Relaxed structures from a DFT study of C on O's site next to interstitial H in Al2O3 (R-3c)

They can include metastable forms, forms that only their symmetry keeps from distorting, and reference structures, such as a clean host or a free molecule. Many lattices were held, and may come from another functional. Learned potentials proposed many of the starting structures, and made any amorphous part.

A supercell with the defect (76 Al, 1 C, 1 H and 113 O atoms, charge +3), relaxed in r2SCAN:
191
Lattice="4.7596 10.9917 -4.3321 7.1393 -9.6178 -4.3321 -11.8989 -1.374 -4.3321" pbc="T T T"
Al 0.016 0.002 -11.064
Al 0.012 -2.757 -10.585
Al -2.376 1.38 -10.585
Al 2.391 1.369 -10.571
O -3.112 -5.395 -9.758
O -0.92 -4.135 -9.765
O -3.111 -2.866 -9.758
O 1.659 -2.859 -9.753
O 6.268 0.006 -9.781
O -0.926 4.121 -9.763
O -3.116 5.382 -9.754
O -0.721 -1.257 -9.748
O 4.053 -1.257 -9.75
O -3.298 0.002 -9.74
O 1.462 0.001 -9.741
O -0.735 1.258 -9.723
O 4.049 1.263 -9.736
O 1.653 2.846 -9.74
O -3.11 2.852 -9.74
Al -2.377 -1.384 -8.988
Al -4.766 -5.5 -8.918
Al 0.005 -5.491 -8.912
Al 2.393 -1.375 -8.913
Al 7.13 -1.385 -8.892
Al -4.767 2.762 -8.925
Al 0.008 2.759 -8.921
Al 4.741 2.76 -8.876
Al -2.398 6.862 -8.917
Al -2.379 -4.162 -8.455
Al -2.382 4.15 -8.454
Al -4.752 -8.241 -8.41
Al 2.381 -4.116 -8.436
Al -4.762 -0.008 -8.417
Al 0.016 -0.005 -8.422
Al 4.756 0.01 -8.41
Al 2.376 4.109 -8.417
Al -4.74 8.247 -8.408
Al 9.511 0.007 -8.315
O -1.597 -2.68 -7.65
O -3.839 -9.624 -7.586
O -6.407 -8.364 -7.587
O -1.659 -8.354 -7.57
O -4.028 -6.765 -7.584
O 0.718 -6.753 -7.575
O -6.221 -5.499 -7.594
O -1.459 -5.502 -7.58
O 3.309 -5.493 -7.598
O -4.034 -4.249 -7.613
O 0.744 -4.248 -7.59
O 5.492 -4.221 -7.585
O -6.416 -2.632 -7.581
O 3.114 -2.635 -7.589
O 7.87 -2.636 -7.584
O 0.931 -1.377 -7.587
O 5.686 -1.363 -7.588
O 10.45 -1.372 -7.575
O -6.408 -0.117 -7.566
O 3.109 -0.11 -7.582
O 7.862 -0.107 -7.563
O 0.707 1.48 -7.553
O 5.49 1.487 -7.571
O 10.254 1.49 -7.565
O -6.209 2.734 -7.586
O 3.295 2.747 -7.569
O 8.062 2.745 -7.58
O -1.433 2.799 -7.605
O -4.022 3.993 -7.583
O 0.734 4.01 -7.575
O 5.483 4.013 -7.561
O -6.403 5.605 -7.589
O -1.646 5.618 -7.595
O 3.106 5.609 -7.58
O -3.825 6.872 -7.585
O 0.924 6.874 -7.589
O -6.403 8.134 -7.585
O -1.621 8.148 -7.592
O -4.017 9.733 -7.566
O -3.816 -1.38 -7.546
O -1.683 -0.125 -7.534
O -4.004 1.431 -7.52
Al -2.313 1.468 -6.866
Al -7.14 -6.869 -6.756
Al -4.774 -2.785 -6.786
Al 0.064 -2.777 -6.758
Al 9.522 -2.763 -6.752
Al -2.387 -6.87 -6.73
Al 2.351 -6.808 -6.713
Al 4.762 -2.739 -6.745
Al -7.155 1.37 -6.747
Al 2.384 1.371 -6.741
Al 7.13 1.381 -6.726
Al -4.754 5.496 -6.749
Al -0.006 5.494 -6.742
Al 4.762 5.496 -6.733
Al -2.375 9.61 -6.724
Al -2.309 -1.568 -6.437
Al -4.762 -5.514 -6.279
Al -0.017 -5.501 -6.254
Al -7.14 -1.374 -6.258
Al 2.399 -1.377 -6.268
Al 7.131 -1.379 -6.253
Al -9.525 2.74 -6.257
Al -4.779 2.76 -6.279
Al 0.014 2.764 -6.261
Al 2.38 6.823 -6.25
Al -2.369 6.874 -6.266
Al 7.134 6.87 -6.261
Al 2.353 -9.525 -6.158
Al 4.756 -5.476 -6.238
Al 4.757 2.751 -6.239
O 6.383 -8.174 -5.458
O -3.301 -2.86 -5.5
O -0.712 -1.499 -5.469
O 4.025 -9.746 -5.407
O 1.629 -8.091 -5.378
O -0.93 -6.869 -5.404
O 3.833 -6.868 -5.418
O -3.12 -5.631 -5.416
O 1.642 -5.591 -5.414
O 6.409 -5.624 -5.41
O -5.508 -4.02 -5.444
O -0.728 -4.008 -5.416
O 4.026 -4.005 -5.418
O -8.047 -2.748 -5.416
O 1.462 -2.74 -5.411
O 6.213 -2.75 -5.423
O -10.186 -1.481 -5.395
O -5.452 -1.468 -5.394
O 4.035 -1.48 -5.418
O -7.847 0.114 -5.394
O 1.655 0.107 -5.422
O 6.419 0.11 -5.396
O -10.449 1.348 -5.422
O -1.036 1.326 -5.419
O -5.685 1.395 -5.42
O 3.832 1.376 -5.407
O -7.871 2.633 -5.415
O -3.129 2.582 -5.426
O 1.628 2.617 -5.393
O 6.417 2.634 -5.397
O -5.483 4.232 -5.423
O -0.742 4.221 -5.418
O 4.024 4.232 -5.406
O -3.3 5.499 -5.433
O 1.449 5.479 -5.416
O 6.212 5.502 -5.414
O -0.724 6.754 -5.421
O 4.027 6.766 -5.415
O 1.661 8.329 -5.386
O 6.411 8.371 -5.428
O 3.866 9.656 -5.409
Al 4.755 -8.235 -4.561
Al -2.373 -4.176 -4.58
Al 2.382 -4.118 -4.573
H -2.429 -1.498 -4.62
Al 0.027 -0.009 -4.65
Al 4.756 0.002 -4.577
Al 2.377 4.112 -4.566
Al -2.374 4.19 -4.571
Al 4.78 8.232 -4.56
Al -9.496 0.01 -4.545
Al -4.939 0.064 -4.523
C -2.922 -0.606 -4.317
Al -4.788 -2.841 -4.169
Al 2.371 -6.86 -4.067
Al 0.004 -2.766 -4.092
Al 4.757 -2.749 -4.101
Al -7.185 1.415 -4.078
Al 2.37 1.366 -4.092
Al 0.009 5.497 -4.086
Al 4.756 5.49 -4.089
Al -2.46 1.581 -4.05
O -1.859 -0.061 -3.452
O 3.103 -2.856 -3.257
O -3.883 -1.249 -3.349
O 0.623 1.219 -3.264
O 3.107 5.372 -3.253
O 3.106 -5.381 -3.248
O 0.919 -4.118 -3.246
O -1.656 -2.838 -3.242
O 0.649 -1.223 -3.242
O -6.214 0.012 -3.217
O 3.284 0 -3.245
O -4.091 1.303 -3.227
O 3.09 2.841 -3.24
O -1.646 2.905 -3.235
O 0.916 4.112 -3.248
Al 2.397 -1.389 -2.411
Al -0.002 2.758 -2.394
Al -2.331 -1.472 -2.196
Al 0.129 0.009 -1.827
